Relaxed surfaces of MgCdSn2As4 (I-4)

Miller indices refer to the conventional cell with roughly a = 6.1 Å, c = 12.0 Å. A slab's termination, or an adsorbate's site, needn't be the most stable one. Unless it was free, the lattice is the bulk crystal's, which may come from another functional.

A (001) slab (24 As, 6 Cd, 6 Mg and 12 Sn atoms), relaxed in r2SCAN with the first 28 atoms held:
48
Lattice="6.1185 0 0 0 12.2369 0 0 0 32.3244" pbc="T T F"
Sn 0 0 11.695
Mg 3.059 3.059 11.695
Sn 0 6.118 11.695
Mg 3.059 9.178 11.695
As 1.549 1.514 13.171
As 4.569 4.604 13.171
As 1.549 7.633 13.171
As 4.569 10.722 13.171
Sn 3.059 0 14.685
Cd 0 3.059 14.685
Sn 3.059 6.118 14.685
Cd 0 9.178 14.685
As 4.574 1.51 16.199
As 1.545 4.609 16.199
As 4.574 7.628 16.199
As 1.545 10.727 16.199
Mg 0 0 17.676
Sn 3.059 3.059 17.676
Mg 0 6.118 17.676
Sn 3.059 9.178 17.676
As 1.51 1.545 19.153
As 4.609 4.574 19.153
As 1.51 7.663 19.153
As 4.609 10.692 19.153
Cd 3.059 0 20.667
Sn 0 3.059 20.667
Cd 3.059 6.118 20.667
Sn 0 9.178 20.667
As 2.148 2.249 7.074
As 4.028 3.89 7.075
Sn 0.036 3.079 8.571
Sn 0.736 8.513 8.844
Cd 2.736 0.482 8.908
Cd 3.501 5.689 8.892
As 1.477 10.703 10.1
As 4.729 1.587 10.235
As 1.459 4.608 10.209
As 4.662 7.71 10.153
As 4.649 1.585 22.176
As 1.432 4.624 22.245
As 1.377 10.741 22.165
As 4.613 7.724 22.292
Sn 5.264 5.427 23.376
Mg 2.662 2.623 23.468
Mg 3.337 9.72 23.465
Sn 6.073 0.037 23.805
As 2.085 0.846 25.272
As 3.955 11.461 25.282

A (103) slab (32 As, 8 Cd, 8 Mg and 16 Sn atoms), relaxed in r2SCAN with the first 22 atoms held:
64
Lattice="11.3739 0 0 3.2913 11.786 0 0 0 27.743" pbc="T T F"
As 7.873 5.722 11.776
As 9.519 11.615 11.776
Cd 8.687 0.75 12.201
Cd 10.332 6.643 12.201
As 11.963 4.584 12.623
As 13.609 10.477 12.623
Mg 3 5.515 13.036
Mg 4.646 11.408 13.036
As 4.617 3.496 13.43
As 6.262 9.389 13.43
Sn 7.041 4.386 13.872
Sn 8.687 10.279 13.872
As 8.648 2.365 14.315
As 10.294 8.258 14.315
Sn 11.082 3.258 14.707
Sn 12.728 9.151 14.707
As 1.29 1.207 15.117
As 2.936 7.1 15.117
Cd 3.75 2.129 15.542
Cd 5.395 8.022 15.542
As 5.381 0.07 15.964
As 7.026 5.963 15.964
As 10.419 11.31 7.443
Sn 4.914 0.874 7.853
As 8.211 6.59 7.927
As 12.362 4.354 8.238
As 3.048 10.171 8.242
Sn 9.316 0.26 8.567
Sn 10.693 6.352 8.704
Cd 5.549 10.969 8.868
As 7.411 8.669 9.081
As 5.356 3.16 9.16
Cd 3.37 4.963 9.188
Mg 7.677 4.403 9.55
Mg 9.563 10.058 9.663
As 9.392 2.325 10.082
As 11.307 8.245 10.282
Sn 11.912 3.023 10.504
Sn 13.814 8.932 10.52
As 2.2 0.965 10.894
As 3.949 6.853 10.938
Sn 4.645 1.9 11.392
Sn 6.4 7.796 11.353
Mg 7.716 1.154 16.451
Mg 9.387 6.937 16.477
As 12.665 10.876 16.71
As 11.092 4.925 16.765
Sn 2.177 5.794 17.304
Sn 3.742 11.781 17.298
As 5.257 9.696 17.561
As 3.833 3.793 17.656
Sn 7.739 10.354 18.048
Sn 6.27 4.769 18.155
Cd 10.4 3.068 18.518
As 7.773 2.649 18.643
Cd 12.686 9.111 18.576
As 8.798 8.034 18.799
Mg 2.856 1.948 19.218
Mg 4.657 7.843 19.268
As 0.403 1.167 19.576
As 2.182 6.996 19.626
Sn 7.101 0.344 19.737
As 6.987 6.743 19.826
As 4.532 0.186 20.1

A (211) slab (16 As, 4 Cd, 4 Mg and 8 Sn atoms), relaxed in r2SCAN with the first 12 atoms held:
32
Lattice="7.3821 0 0 -0.2246 11.3717 0 0 0 24.7014" pbc="T T F"
As 2.242 8.893 10.527
Sn 7.158 9.726 10.843
As 1.129 4.843 11.17
Cd 6.002 5.661 11.51
As 7.309 0.787 11.817
Mg 4.847 1.596 12.177
As 5.946 8.12 12.525
Sn 3.466 8.903 12.843
As 4.777 4.006 13.195
Sn 2.311 4.838 13.51
As 3.44 11.327 13.837
Cd 1.155 0.773 14.177
As 0.747 5.539 7.335
As 0.079 3.215 7.737
Sn 4.69 3.346 7.8
Sn 6.26 7.032 8.294
As 6.227 9.67 8.372
As 4.486 5.553 9.302
Cd 3.892 10.574 9.288
Mg 2.118 6.481 9.446
As 3.726 1.727 9.816
Sn 1.176 2.449 10.084
As 2.116 7.319 14.47
Mg 7.033 8.158 14.991
As 0.999 3.297 15.169
Sn 5.904 4.138 15.58
Sn 5.486 0.212 15.753
Cd 4.022 6.998 16.082
As 0.102 10.515 16.181
Mg 2.568 1.986 16.615
As 6.276 6.372 16.891
As 5.019 2.242 17.282
